Relaxed point defects in ScTi4N4 (C2/m)

Each is one defect in a periodic cell, named by the atoms that it adds and removes. Nearby atoms may have rearranged, and its site needn't be the most stable one. Unless it was free, the lattice is the bulk crystal's, which may come from another functional.

Cu in place of one Sc atom (CuN32Sc7Ti32), relaxed in r2SCAN:
72
Lattice="1.6053 0 9.899 -4.4617 -7.544 4.9509 4.4617 -7.544 -4.9509" pbc="T T T"
N 3.551 -9.13 -2.48
N 3.551 -5.96 -2.479
Ti 1.856 -12.084 -1.357
Ti 1.851 -3.008 -1.354
Ti 1.708 -9.048 -1.261
Ti 1.707 -6.045 -1.261
Sc 4.359 -7.546 -1.209
N -0.001 -9.136 0.003
N 2.625 -7.546 0
N 0 -5.956 0
Sc 0.893 -7.546 1.222
Ti 0.948 -13.615 1.276
Ti 0.774 -10.536 1.348
Ti 3.552 -9.048 1.258
Ti 3.552 -6.04 1.259
Ti 0.777 -4.551 1.341
Ti 0.956 -1.477 1.271
N 1.727 -12.064 2.474
N -0.908 -10.573 2.49
N 1.72 -9.133 2.48
N -0.914 -7.545 2.496
N 4.355 -7.545 2.475
N 1.718 -5.956 2.478
N -0.906 -4.516 2.484
N 1.731 -3.024 2.469
Ti 0.035 -12.101 3.604
Ti 2.664 -10.532 3.61
Ti 2.667 -4.554 3.607
Ti 0.036 -2.987 3.602
Ti -0.125 -9.033 3.733
Sc 2.548 -7.544 3.729
Ti -0.112 -6.052 3.711
Sc -2.698 -7.548 3.773
N 0.805 -13.496 4.949
N -1.858 -9.203 4.941
N -1.871 -5.883 4.937
N 0.807 -1.595 4.948
N 3.434 -9.137 4.951
N 0.813 -7.559 4.951
N -4.448 -7.546 4.956
N 3.434 -5.954 4.952
Cu -0.844 -7.324 6.067
Ti 1.692 -9.033 6.211
Sc 4.331 -7.547 6.165
Ti 1.706 -6.057 6.205
Ti 1.575 -12.092 6.286
Ti -1.039 -10.489 6.299
Ti -1.045 -4.579 6.304
Ti 1.575 -2.998 6.286
N -0.109 -12.06 7.423
N 2.514 -10.566 7.411
N -2.742 -7.55 7.436
N 2.504 -7.546 7.418
N 2.515 -4.525 7.41
N -0.11 -3.028 7.424
N -0.105 -9.181 7.469
N -0.114 -5.91 7.479
Ti 0.696 -13.598 8.633
Ti 0.85 -10.559 8.578
Ti -1.935 -9.025 8.613
Sc 0.682 -7.549 8.648
Ti -1.94 -6.067 8.616
Ti 0.851 -4.534 8.576
Ti 0.696 -1.493 8.633
N -1.021 -7.547 9.9
Sc -2.756 -7.545 11.114
Ti -0.246 -12.098 11.236
Ti -0.103 -9.046 11.174
Ti -0.104 -6.046 11.172
Ti -0.246 -2.992 11.236
N -1.936 -9.127 12.379
N -1.934 -5.964 12.378

Cu in place of one Ti atom (CuN32Sc8Ti31), relaxed in r2SCAN:
72
Lattice="1.6053 0 9.899 -4.4617 -7.544 4.9509 4.4617 -7.544 -4.9509" pbc="T T T"
N 3.534 -9.128 -2.458
N 3.543 -5.962 -2.469
Ti 1.849 -12.089 -1.324
Ti 1.707 -9.041 -1.251
Sc 4.374 -7.551 -1.209
Ti 1.72 -6.031 -1.249
N 0.007 -9.13 0.006
N 2.633 -7.529 0.011
N 0.005 -5.93 0.015
N 0.004 -0.022 0.016
Sc 0.903 -7.518 1.225
Ti 0.924 -13.603 1.269
Ti 0.772 -10.537 1.336
Ti 3.543 -9.034 1.277
Ti 3.569 -6.019 1.278
Ti 0.927 -1.513 1.272
Ti 0.783 -4.5 1.372
N 1.723 -12.062 2.48
N -0.912 -10.57 2.475
N 1.718 -9.121 2.478
N -0.914 -7.532 2.475
N 4.352 -7.541 2.483
N 1.736 -5.923 2.471
N -0.922 -4.508 2.486
N 1.652 -3.02 2.527
Ti 0.038 -12.1 3.598
Ti -2.582 -10.523 3.635
Ti 2.662 -10.53 3.618
Ti 2.687 -4.51 3.585
Ti -0.119 -9.027 3.668
Sc -2.728 -7.533 3.728
Sc 2.538 -7.527 3.742
Ti -0.121 -6.033 3.704
Ti -0.032 -2.992 3.653
N -1.874 -9.128 4.926
N 0.81 -13.492 4.954
N 3.426 -9.138 4.958
N 0.795 -7.545 4.954
N -1.831 -5.963 4.962
N 3.434 -5.937 4.952
N 0.803 -1.599 4.954
Cu -0.662 -10.631 5.752
Ti 1.684 -9.034 6.242
Sc -0.941 -7.602 6.177
Sc 4.321 -7.545 6.175
Ti 1.708 -6.041 6.22
Ti 1.566 -12.098 6.311
Ti 4.192 -10.532 6.303
Ti -1.058 -4.551 6.294
Ti 1.567 -2.99 6.302
N 2.494 -10.57 7.431
N -2.737 -7.564 7.426
N 2.513 -7.54 7.433
N -0.112 -5.962 7.429
N 2.517 -4.512 7.424
N -0.118 -3.029 7.437
N -0.078 -12.087 7.481
N -0.079 -9.095 7.466
Ti 0.786 -10.513 8.535
Ti -1.931 -9.081 8.615
Ti -1.936 -6.058 8.635
Ti 0.838 -4.541 8.572
Ti 0.685 -1.5 8.643
Ti 0.708 -13.63 8.66
Sc 0.717 -7.518 8.702
N -1.026 -7.544 9.902
Sc -2.762 -7.544 11.117
Ti -0.256 -12.094 11.248
Ti -0.109 -9.045 11.154
Ti -0.11 -6.031 11.176
N -1.939 -9.134 12.374
N -1.943 -5.965 12.383

Cu in place of one N atom (CuN31Sc8Ti32), relaxed in r2SCAN:
72
Lattice="1.6053 0 9.899 -4.4617 -7.544 4.9509 4.4617 -7.544 -4.9509" pbc="T T T"
N 3.547 -9.134 -2.476
Ti 1.869 -12.096 -1.336
Ti 1.719 -9.039 -1.267
Ti 1.885 -3.042 -1.347
Sc 4.407 -7.604 -1.169
Ti 1.59 -6.084 -1.179
N 0.003 -9.156 -0.002
N 2.622 -7.54 -0.002
Ti 1.042 -13.629 1.179
Sc 0.884 -7.571 1.221
Ti 3.55 -6.042 1.236
Ti 0.747 -10.586 1.346
Ti 3.529 -9.046 1.262
Ti 0.763 -4.552 1.335
Ti 0.913 -1.495 1.267
Cu -0.915 -13.191 2.475
N 1.763 -12.063 2.479
N -0.915 -10.561 2.475
N 1.724 -9.135 2.458
N -0.915 -7.545 2.475
N 4.35 -7.547 2.474
N 1.703 -5.972 2.46
N -0.915 -4.522 2.475
N 1.707 -3.037 2.463
Ti 2.68 -10.522 3.605
Ti 2.633 -4.565 3.567
Ti 0.022 -3.005 3.612
Ti -0.105 -9.03 3.686
Sc -2.713 -7.571 3.729
Sc 2.533 -7.542 3.717
Ti -0.112 -6.047 3.679
Ti 0.261 -11.872 3.859
N 3.425 -9.142 4.941
N 0.805 -7.566 4.941
N -1.779 -5.961 4.939
N 3.388 -5.956 4.915
N 0.849 -13.5 4.984
N -1.833 -9.156 4.952
N -4.452 -7.54 4.952
N 0.812 -1.598 4.957
Ti 3.976 -4.328 6.039
Sc 4.292 -7.604 6.117
Ti 1.703 -9.078 6.205
Sc -0.918 -7.569 6.169
Ti 1.71 -6.057 6.209
Ti 1.604 -12.109 6.331
Ti -1.055 -10.553 6.278
Ti -1.028 -4.55 6.286
Ti 1.557 -2.978 6.293
N -0.112 -12.068 7.425
N 2.53 -10.581 7.436
N -0.112 -9.15 7.425
N -2.723 -7.555 7.425
N 2.499 -7.555 7.424
N -0.112 -5.972 7.425
N 2.474 -4.519 7.419
N -0.112 -3.026 7.425
Ti 0.831 -10.553 8.572
Ti -1.927 -9.078 8.644
Ti -1.934 -6.057 8.641
Ti 0.804 -4.55 8.563
Ti 0.708 -1.502 8.636
Ti 0.687 -13.586 8.662
Sc 0.693 -7.569 8.68
N -1.029 -7.566 9.908
N 1.555 -5.961 9.91
Sc -2.757 -7.542 11.133
Ti -0.119 -9.03 11.164
Ti -0.113 -6.047 11.17
Ti -0.246 -3.005 11.238
N -1.948 -9.135 12.391
N -1.927 -5.972 12.39
